Relaxed crystal structures

Cd2P3Cl (C2/c), relaxed in r2SCAN:
{"group": "C2/c", "cell": {"a": 8.027, "b": 9.055, "c": 7.6, "beta": 100.56}, "sites": [["Cd", "8f", 0.2433, 0.1513, 0.2866], ["P", "4e", 0, 0.8038, 0.25], ["P", "8f", 0.1159, 0.0463, 0.9653], ["Cl", "4e", 0, 0.3634, 0.25]]}

Li5Mg2Cd3P5 (I-4m2), relaxed in r2SCAN:
{"group": "I-4m2", "cell": {"a": 4.28, "c": 30.22}, "sites": [["Cd", "2a", 0, 0, 0], ["Cd", "4e", 0, 0, 0.1991], ["Mg", "4e", 0, 0, 0.4003], ["Li", "2b", 0, 0, 0.5], ["Li", "4e", 0, 0, 0.0996], ["Li", "4e", 0, 0, 0.3001], ["P", "2c", 0, 0.5, 0.25], ["P", "4f", 0, 0.5, 0.0515], ["P", "4f", 0, 0.5, 0.6479]]}

Li5Be2Cd3P5 (C2), relaxed in r2SCAN:
{"group": "C2", "cell": {"a": 12.972, "b": 5.797, "c": 9.173, "beta": 135.08}, "sites": [["Cd", "2a", 0, 0, 0], ["Cd", "4c", 0.8018, 0.0065, 0.3979], ["Be", "4c", 0.3946, 0.0101, 0.1971], ["Li", "2a", 0, 0.4875, 0], ["Li", "4c", 0.792, 0.5087, 0.3866], ["Li", "4c", 0.4045, 0.5166, 0.2107], ["P", "4c", 0.2065, 0.2562, 0.0821], ["P", "4c", 0.5814, 0.2264, 0.2925], ["P", "2b", 0, 0.3027, 0.5]]}

Li5Be2Cd3P5 (P1), no spin, relaxed in r2SCAN:
{"group": "P1", "cell": {"a": 9.273, "b": 7.158, "c": 5.854, "alpha": 66.88, "beta": 89.05, "gamma": 49.18}, "sites": [["Be", "1a", 0, 0, 0], ["Be", "1a", -0.0802, 0.1085, 0.3893], ["Cd", "1a", 0.1803, 0.4311, 0.7957], ["Cd", "1a", 0.3827, 0.8026, 0.6047], ["Cd", "1a", 0.5737, 0.2196, 0.4108], ["Li", "1a", 0.7903, 0.6176, 0.2076], ["Li", "1a", 0.1869, 0.3987, 0.3128], ["Li", "1a", 0.3954, 0.8007, 0.1152], ["Li", "1a", 0.6022, 0.1967, 0.9124], ["Li", "1a", 0.7924, 0.6057, 0.7065], ["P", "1a", 0.0746, 0.1893, 0.1553], ["P", "1a", 0.9001, 0.8433, 0.3282], ["P", "1a", 0.2698, 0.6314, 0.9714], ["P", "1a", 0.7436, 0.3481, 0.5904], ["P", "1a", 0.4935, -0.007, 0.7741]]}

Li3BeCd2P3 (Cc), relaxed in r2SCAN:
{"group": "Cc", "cell": {"a": 7.15, "b": 12.388, "c": 7.175, "beta": 109.31}, "sites": [["Be", "4a", 0, 0.9218, 0], ["Cd", "4a", -0.0006, 0.2467, -0.0098], ["Cd", "4a", -0.0054, 0.5844, -0.0097], ["Li", "4a", 0.7433, 0.9186, 0.2518], ["Li", "4a", 0.7542, 0.2426, 0.2394], ["Li", "4a", 0.7485, 0.5861, 0.2399], ["P", "4a", 0.3386, 0.9159, 0.1032], ["P", "4a", 0.3849, 0.2692, 0.1045], ["P", "4a", 0.3894, 0.5693, 0.1357]]}

Li7Cd4Al2P7 (P1), relaxed in r2SCAN:
{"group": "P1", "cell": {"a": 7.246, "b": 7.246, "c": 7.269, "alpha": 99.74, "beta": 99.77, "gamma": 99.59}, "sites": [["Li", "1a", 0, 0, 0], ["Al", "1a", 0.5751, 0.2833, 0.1516], ["Al", "1a", 0.1525, 0.556, 0.2778], ["Cd", "1a", 0.702, 0.8328, 0.421], ["Cd", "1a", 0.2888, 0.1417, 0.5676], ["Cd", "1a", 0.8452, 0.4124, 0.7075], ["Cd", "1a", 0.4211, 0.6978, 0.8502], ["Li", "1a", 0.0649, 0.7783, 0.6529], ["Li", "1a", 0.6442, 0.0542, 0.7816], ["Li", "1a", 0.2004, 0.3382, 0.9191], ["Li", "1a", 0.786, 0.6524, 0.0656], ["Li", "1a", 0.3477, 0.928, 0.2059], ["Li", "1a", 0.9361, 0.1881, 0.3557], ["P", "1a", 0.2676, 0.2619, 0.2447], ["P", "1a", 0.8387, 0.5126, 0.3709], ["P", "1a", 0.3712, 0.797, 0.5186], ["P", "1a", 0.9586, 0.0875, 0.6751], ["P", "1a", 0.5372, 0.3768, 0.849], ["P", "1a", 0.1024, 0.6661, 0.9815], ["P", "1a", 0.6688, 0.9768, 0.1055]]}
